Relaxed surfaces of TaTe2 (C2/m)

Miller indices refer to the conventional cell with roughly a = 14.8 Å, b = 3.7 Å, c = 9.4 Å, beta = 110.9°. A slab's termination, or an adsorbate's site, needn't be the most stable one. Unless it was free, the lattice is the bulk crystal's, which may come from another functional.

A (20-1) slab (6 Ta and 12 Te atoms), relaxed in r2SCAN+D4:
18
Lattice="3.6703 0 0 1.8352 9.693 0 0 0 25.7352" pbc="T T F"
Te 1.835 0.965 7.456
Te 3.67 4.059 7.532
Te 1.835 7.377 7.993
Ta 3.67 0.263 9.386
Ta 1.835 3.043 9.457
Ta 3.67 5.838 9.531
Te 3.67 8.415 10.887
Te 3.67 2.056 11.36
Te 1.835 5.122 11.436
Te 1.835 7.619 14.299
Te 1.835 0.993 14.375
Te 3.67 4.327 14.848
Ta 3.67 6.904 16.204
Ta 3.67 0.006 16.278
Ta 1.835 2.785 16.349
Te 1.835 5.364 17.742
Te 3.67 8.683 18.203
Te 3.67 2.083 18.279
